Relaxed structures from a DFT study of these cases:
- HfI4 adsorbed on amorphous Ta2O5 with 4.7 OH per nm²
- the reaction O-H* + HfI4 → O-HfI3* + HI on amorphous Ta2O5 with 4.7 OH per nm²
- the reaction HfI4 → HfI3* + I* on amorphous Ta2O5 with 4.7 OH per nm²

They can include metastable forms and reference structures, such as a clean host or a free molecule. Learned potentials proposed many of the starting structures, and made any amorphous part.

A slab (H12HfI4O66Ta24), relaxed in r2SCAN+rVV10 with the first 49 atoms held:
107
Lattice="11.1278 0 0 -0.443 11.4116 0 0 0 32.5" pbc="T T F"
H 3.724 9.519 6
H 2.882 7.387 6.176
O 2.842 9.295 6.318
O 2.924 6.495 6.567
H 0.595 9.244 6.573
H 1.854 0.684 7.546
O 0.745 9.534 7.479
H 6.773 5.905 7.679
O 9.882 7.999 7.74
O 7.698 6.181 7.752
O 4.599 10.292 7.785
O 2.536 0.328 8.125
O 4.84 5.154 8.054
Ta 2.679 9.712 8.248
Ta 3.183 6.081 8.387
O 7.596 0.341 8.471
O 9.711 10.951 8.577
H 5.228 4.592 8.747
O 1.61 5.16 8.701
O 10.525 2.332 8.774
O 10.202 5.142 8.752
Ta 9.133 6.652 8.841
O 3.209 7.957 8.753
Ta 5.841 0.005 9.033
O 1.934 2.64 8.963
Ta 10.502 9.309 9.037
O 4.866 1.625 9.154
Ta 9.224 1.087 9.33
Ta 0.372 3.85 9.551
O 7.918 2.576 9.663
O 1.227 9.526 9.707
Ta 3.028 1.444 9.814
O 8.508 8.423 9.819
O 3.427 10.754 9.916
O -0.254 7.551 10.128
O 3.652 5.792 10.381
O 8.093 5.994 10.474
O 5.946 4.169 10.618
O 5.814 10.594 10.649
Ta 7.89 4.029 10.814
O 9.86 3.814 10.904
O 9.649 0.663 11.041
O 5.704 8.032 10.97
O 10.435 9.963 11.014
O 1.763 1.004 11.234
O 3.557 2.826 11.165
O 1.224 3.877 11.188
Ta 7.494 7.897 11.373
O 2.809 8.551 11.393
Ta 0.821 8.466 11.527
Ta 4.357 4.653 11.579
Ta 4.383 9.502 11.585
O 1.24 6.669 12.139
Ta -0.309 11.403 12.27
O -0.079 2.024 12.508
O 7.751 9.341 12.508
O 3.766 11.116 12.549
O 8.062 3.625 12.614
Ta 1.994 2.613 12.662
O 0.979 9.987 12.72
O 2.924 4.552 12.926
O 5.403 5.608 12.876
O 7.802 6.704 12.886
Ta 10.093 3.588 12.982
O 10.323 8.018 12.956
O 10.407 5.453 13.264
O 4.761 8.877 13.342
O 9.52 11.117 13.596
O 3.541 2.168 13.671
Ta 1.481 5.692 13.708
O 1.528 0.829 13.752
O 0.868 3.737 13.861
Ta 3.345 0.231 14.086
O 2.745 7.136 14.108
Ta 6.571 6.058 14.319
Ta 8.167 9.994 14.318
O 6.599 11.01 14.312
Ta 9.731 7.048 14.381
O 9.425 3.068 14.682
O 8.11 8.137 14.85
O 2.791 9.915 14.914
Ta 3.851 8.339 14.972
O 6.288 4.336 15.094
O 8.416 5.586 15.107
O 0.351 6.405 15.256
O 5.431 7.114 15.308
O 4.631 0.643 15.49
H 2.778 4.13 15.541
O 2.549 5.068 15.516
Ta 7.934 3.595 15.729
O 7.2 1.872 15.909
I 10.691 9.37 15.945
Ta 6.329 0.159 16.091
O 5.081 9.555 16.246
O 7.726 10.52 16.313
O 2.74 7.635 16.641
H 5.744 8.988 16.661
Hf 1.485 5.878 17.07
H 8.262 10.247 17.064
I 0.789 3.152 17.4
O 8.262 3.98 17.505
H 3.042 7.98 17.495
H 8.897 4.606 17.913
O 6.23 0.281 17.96
I 10.306 6.574 18.563
H 6.693 0.407 18.787
I 3.201 5.826 19.26

A slab (H11HfI3O66Ta24), relaxed in r2SCAN+rVV10 with the first 49 atoms held:
105
Lattice="11.1278 0 0 -0.443 11.4116 0 0 0 32.5" pbc="T T F"
H 3.724 9.519 6
H 2.882 7.387 6.176
O 2.842 9.295 6.318
O 2.924 6.495 6.567
H 0.595 9.244 6.573
H 1.854 0.684 7.546
O 0.745 9.534 7.479
H 6.773 5.905 7.679
O 9.882 7.999 7.74
O 7.698 6.181 7.752
O 4.599 10.292 7.785
O 2.536 0.328 8.125
O 4.84 5.154 8.054
Ta 2.679 9.712 8.248
Ta 3.183 6.081 8.387
O 7.596 0.341 8.471
O 9.711 10.951 8.577
H 5.228 4.592 8.747
O 1.61 5.16 8.701
O 10.525 2.332 8.774
O 10.202 5.142 8.752
Ta 9.133 6.652 8.841
O 3.209 7.957 8.753
Ta 5.841 0.005 9.033
O 1.934 2.64 8.963
Ta 10.502 9.309 9.037
O 4.866 1.625 9.154
Ta 9.224 1.087 9.33
Ta 0.372 3.85 9.551
O 7.918 2.576 9.663
O 1.227 9.526 9.707
Ta 3.028 1.444 9.814
O 8.508 8.423 9.819
O 3.427 10.754 9.916
O -0.254 7.551 10.128
O 3.652 5.792 10.381
O 8.093 5.994 10.474
O 5.946 4.169 10.618
O 5.814 10.594 10.649
Ta 7.89 4.029 10.814
O 9.86 3.814 10.904
O 9.649 0.663 11.041
O 5.704 8.032 10.97
O 10.435 9.963 11.014
O 1.763 1.004 11.234
O 3.557 2.826 11.165
O 1.224 3.877 11.188
Ta 7.494 7.897 11.373
O 2.809 8.551 11.393
Ta 0.814 8.466 11.516
Ta 4.325 4.62 11.558
Ta 4.389 9.492 11.631
O 1.223 6.763 12.324
Ta -0.253 11.396 12.252
O -0.055 2.015 12.537
O 7.659 9.418 12.451
O 8.073 3.663 12.626
O 10.088 7.988 12.626
O 3.792 11.149 12.553
Ta 2.014 2.623 12.698
O 0.919 9.933 12.77
O 5.373 5.52 12.871
Ta 10.114 3.574 12.993
O 2.901 4.58 12.958
O 7.714 6.785 12.977
O 4.791 8.837 13.322
O 10.444 5.409 13.353
O 1.598 0.813 13.738
O 3.587 2.198 13.659
O 9.605 11.143 13.663
Ta 1.534 5.731 13.843
O 0.909 3.729 13.907
Ta 3.424 0.256 14.122
Ta 9.616 7.099 14.144
O 2.991 6.874 14.245
Ta 8.087 10.196 14.16
O 6.532 11.223 14.245
Ta 6.495 5.91 14.326
O 9.435 3.028 14.683
O 2.912 9.888 14.803
O 8.506 8.487 14.887
O 8.361 5.585 15.043
O 0.198 7.247 14.96
Ta 3.937 8.322 15.107
O 6.266 4.249 15.206
O 5.587 7.111 15.346
O 4.68 0.669 15.552
Ta 8 3.629 15.774
O 1.406 5.477 15.927
Ta 6.407 0.224 16.124
O 7.256 1.928 16.11
O 5.314 9.56 16.123
O 7.898 10.708 16.162
H 1.846 4.759 16.399
O 2.884 7.918 16.62
H 5.965 8.994 16.559
Hf 1.034 7.362 16.937
H 8.456 10.342 16.864
I 0.399 10.157 17.018
O 8.55 4.047 17.474
H 8.85 4.936 17.816
O 6.267 0.101 17.988
I 9.373 7.174 17.965
H 5.676 10.941 18.741
I 1.809 6.07 19.258

A slab (H12HfI4O66Ta24), relaxed in r2SCAN+rVV10 with the first 49 atoms held:
107
Lattice="11.1278 0 0 -0.443 11.4116 0 0 0 32.5" pbc="T T F"
H 3.724 9.519 6
H 2.882 7.387 6.176
O 2.842 9.295 6.318
O 2.924 6.495 6.567
H 0.595 9.244 6.573
H 1.854 0.684 7.546
O 0.745 9.534 7.479
H 6.773 5.905 7.679
O 9.882 7.999 7.74
O 7.698 6.181 7.752
O 4.599 10.291 7.785
O 2.536 0.328 8.125
O 4.84 5.154 8.054
Ta 2.679 9.712 8.248
Ta 3.183 6.081 8.387
O 7.596 0.341 8.471
O 9.711 10.951 8.577
H 5.228 4.593 8.747
O 1.61 5.16 8.701
O 10.525 2.332 8.774
O 10.202 5.142 8.752
Ta 9.133 6.652 8.841
O 3.209 7.957 8.753
Ta 5.841 0.005 9.033
O 1.934 2.64 8.963
Ta 10.502 9.309 9.037
O 4.866 1.625 9.154
Ta 9.224 1.087 9.33
Ta 0.371 3.85 9.551
O 7.918 2.576 9.663
O 1.227 9.525 9.707
Ta 3.028 1.444 9.814
O 8.508 8.423 9.819
O 3.427 10.754 9.916
O -0.254 7.551 10.129
O 3.652 5.793 10.381
O 8.093 5.995 10.474
O 5.946 4.169 10.618
O 5.814 10.594 10.649
Ta 7.89 4.029 10.814
O 9.86 3.814 10.904
O 9.649 0.663 11.041
O 5.704 8.032 10.97
O 10.435 9.963 11.014
O 1.763 1.004 11.234
O 3.557 2.826 11.165
O 1.224 3.877 11.188
Ta 7.494 7.897 11.373
O 2.809 8.551 11.393
Ta 4.332 4.611 11.549
Ta 0.808 8.469 11.535
Ta 4.38 9.511 11.598
Ta 0.222 0.012 12.228
O 1.291 6.745 12.391
O 7.707 9.39 12.486
O 3.789 11.175 12.532
O -0.052 2.03 12.562
O 8.002 3.532 12.591
Ta 1.955 2.698 12.719
O 1.018 10.007 12.696
O 5.4 5.534 12.831
O 10.305 8.073 12.764
Ta 10.024 3.591 13
O 2.949 4.588 12.995
O 10.001 5.43 12.998
O 7.752 6.823 12.986
O 4.812 8.942 13.327
O 3.57 2.26 13.676
O 9.711 11.086 13.692
O 1.621 0.868 13.764
O 0.795 3.913 13.819
Ta 1.679 5.831 13.938
Ta 3.48 0.349 14.097
Ta 9.655 7.013 14.124
Ta 8.182 10.18 14.191
O 6.771 11.409 14.226
Ta 6.533 5.907 14.286
O 2.978 7.073 14.477
O 9.403 3.178 14.772
O 0.17 6.578 14.957
O 8.683 8.485 14.958
O 2.905 10.005 14.974
O 8.349 5.686 15.147
Ta 4.061 8.518 15.118
O 6.334 4.221 15.162
O 5.618 7.135 15.21
O 4.833 0.752 15.438
Ta 8.023 3.759 15.92
O 2.185 4.902 15.93
O 5.611 9.654 15.878
Ta 6.548 0.326 16.086
H 3.086 4.663 16.212
O 8.032 10.757 16.189
O 7.376 2.023 16.3
H 6.047 9.132 16.588
H 1.784 5.316 16.727
H 8.277 10.164 16.911
O 3.741 8.05 16.966
O 8.626 4.302 17.596
O 6.249 0.014 17.904
H 8.338 5.053 18.135
I 4.823 4.526 18.304
I 6.988 7.755 18.44
Hf 4.097 7.241 18.627
H 5.594 10.789 18.598
I 1.448 6.415 19.011
I 3.958 9.221 20.516

A slab (H12O66Ta24), relaxed in r2SCAN+rVV10 with the first 49 atoms held:
102
Lattice="11.1278 0 0 -0.443 11.4116 0 0 0 32.5" pbc="T T F"
H 3.724 9.519 6
H 2.882 7.387 6.176
O 2.842 9.295 6.318
O 2.924 6.495 6.567
H 0.595 9.244 6.573
H 1.854 0.684 7.546
O 0.745 9.534 7.479
H 6.773 5.905 7.679
O 9.882 7.999 7.74
O 7.698 6.181 7.752
O 4.599 10.291 7.785
O 2.536 0.328 8.125
O 4.84 5.154 8.054
Ta 2.679 9.712 8.248
Ta 3.183 6.081 8.387
O 7.596 0.341 8.471
O 9.711 10.951 8.577
H 5.228 4.593 8.747
O 1.61 5.16 8.701
O 10.525 2.332 8.774
O 10.202 5.142 8.752
Ta 9.133 6.652 8.841
O 3.209 7.957 8.753
Ta 5.841 0.005 9.033
O 1.934 2.64 8.963
Ta 10.502 9.309 9.037
O 4.866 1.625 9.154
Ta 9.224 1.087 9.33
Ta 0.371 3.85 9.551
O 7.918 2.576 9.663
O 1.227 9.525 9.707
Ta 3.028 1.444 9.814
O 8.508 8.423 9.819
O 3.427 10.754 9.916
O -0.254 7.551 10.129
O 3.652 5.793 10.381
O 8.093 5.995 10.474
O 5.946 4.169 10.618
O 5.814 10.594 10.649
Ta 7.89 4.029 10.814
O 9.86 3.814 10.904
O 9.649 0.663 11.041
O 5.704 8.032 10.97
O 10.435 9.963 11.014
O 1.763 1.004 11.234
O 3.557 2.826 11.165
O 1.224 3.877 11.188
Ta 7.494 7.897 11.373
O 2.809 8.551 11.393
Ta 4.336 4.611 11.548
Ta 0.836 8.477 11.509
Ta 4.397 9.509 11.647
Ta 0.221 0.01 12.223
O 1.211 6.696 12.273
O 7.734 9.405 12.462
O 3.733 11.212 12.511
O -0.052 2.035 12.551
O 8.014 3.532 12.59
Ta 1.959 2.691 12.725
O 1.01 10.004 12.709
O 10.282 8.104 12.75
O 5.398 5.51 12.878
Ta 10.055 3.605 12.971
O 2.952 4.576 12.981
O 9.987 5.447 12.991
O 7.734 6.838 13.004
O 4.843 9.012 13.334
O 3.522 2.249 13.732
O 9.689 11.111 13.694
O 1.579 0.858 13.759
O 0.806 3.927 13.834
Ta 1.71 5.885 13.849
Ta 3.417 0.29 14.093
Ta 9.68 7.027 14.092
O 3.033 7.153 14.107
Ta 8.187 10.154 14.166
O 6.686 11.281 14.238
Ta 6.507 5.964 14.321
O 9.4 3.169 14.735
O 0.207 6.646 14.905
O 8.671 8.483 14.97
O 2.841 10.027 15.034
O 8.351 5.675 15.159
O 6.279 4.316 15.278
O 5.644 7.229 15.263
Ta 3.932 8.45 15.251
O 4.785 0.744 15.449
Ta 8.019 3.75 15.86
O 2.407 5.313 15.91
H 3.115 4.659 15.961
Ta 6.486 0.321 16.057
O 5.387 9.68 16.146
O 7.323 2.028 16.201
O 7.973 10.75 16.174
H 2.754 6.169 16.356
H 6.052 9.099 16.532
O 3.281 7.636 16.689
H 8.395 10.353 16.939
O 8.579 4.171 17.605
H 9.141 4.895 17.888
O 6.324 0.174 17.959
H 5.452 10.887 18.455

A slab (H12O66Ta24), relaxed in r2SCAN+rVV10 with the first 49 atoms held:
102
Lattice="11.1278 0 0 -0.443 11.4116 0 0 0 32.5" pbc="T T F"
H 3.724 9.519 6
H 2.882 7.387 6.176
O 2.842 9.295 6.318
O 2.924 6.495 6.567
H 0.595 9.244 6.573
H 1.854 0.684 7.546
O 0.745 9.534 7.479
H 6.773 5.905 7.679
O 9.882 7.999 7.74
O 7.698 6.181 7.752
O 4.599 10.292 7.785
O 2.536 0.328 8.125
O 4.84 5.154 8.054
Ta 2.679 9.712 8.248
Ta 3.183 6.081 8.387
O 7.596 0.341 8.471
O 9.711 10.951 8.577
H 5.228 4.592 8.747
O 1.61 5.16 8.701
O 10.525 2.332 8.774
O 10.202 5.142 8.752
Ta 9.133 6.652 8.841
O 3.209 7.957 8.753
Ta 5.841 0.005 9.033
O 1.934 2.64 8.963
Ta 10.502 9.309 9.037
O 4.866 1.625 9.154
Ta 9.224 1.087 9.33
Ta 0.372 3.85 9.551
O 7.918 2.576 9.663
O 1.227 9.526 9.707
Ta 3.028 1.444 9.814
O 8.508 8.423 9.819
O 3.427 10.754 9.916
O -0.254 7.551 10.128
O 3.652 5.792 10.381
O 8.093 5.994 10.474
O 5.946 4.169 10.618
O 5.814 10.594 10.649
Ta 7.89 4.029 10.814
O 9.86 3.814 10.904
O 9.649 0.663 11.041
O 5.704 8.032 10.97
O 10.435 9.963 11.014
O 1.763 1.004 11.234
O 3.557 2.826 11.165
O 1.224 3.877 11.188
Ta 7.494 7.897 11.373
O 2.809 8.551 11.393
Ta 4.312 4.604 11.553
Ta 0.813 8.407 11.568
Ta 4.362 9.525 11.556
Ta -0.203 11.389 12.224
O 1.326 6.792 12.498
O 7.67 9.398 12.493
O 3.815 11.215 12.503
O -0.049 2.019 12.589
O 7.996 3.512 12.584
Ta 1.93 2.742 12.721
O 10.251 8.064 12.746
O 1.022 9.976 12.705
O 2.894 4.655 12.924
O 5.389 5.471 12.895
Ta 10.019 3.591 12.982
O 9.924 5.428 13.011
O 7.696 6.837 13.03
O 4.802 8.951 13.287
O 3.569 2.374 13.708
O 9.73 10.997 13.669
O 1.687 0.883 13.755
O 0.758 3.946 13.812
Ta 3.557 0.451 14.063
Ta 1.75 5.84 14.134
Ta 9.639 7.023 14.12
O 7.423 0.28 14.177
Ta 8.146 10.191 14.189
Ta 6.499 5.896 14.333
O 2.865 7.354 14.636
O 9.369 3.168 14.769
O 0.128 6.545 14.99
O 8.717 8.51 15.002
Ta 4.134 8.626 15.084
O 3.06 10.184 15.05
O 8.335 5.7 15.201
O 5.005 0.9 15.325
O 6.339 4.232 15.281
O 5.562 7.106 15.283
O 6.101 9.681 15.385
H 3.185 4.175 15.614
O 2.591 4.93 15.605
Ta 6.686 0.439 15.987
Ta 8.075 3.786 15.956
H 6.419 9.167 16.138
O 8.217 10.951 16.16
O 7.413 2.103 16.548
H 8.509 10.408 16.897
O 4.196 8.656 17.051
H 4.377 7.84 17.526
O 8.693 4.379 17.638
O 5.704 11.069 17.63
H 5.152 10.274 17.728
H 9.135 5.212 17.821
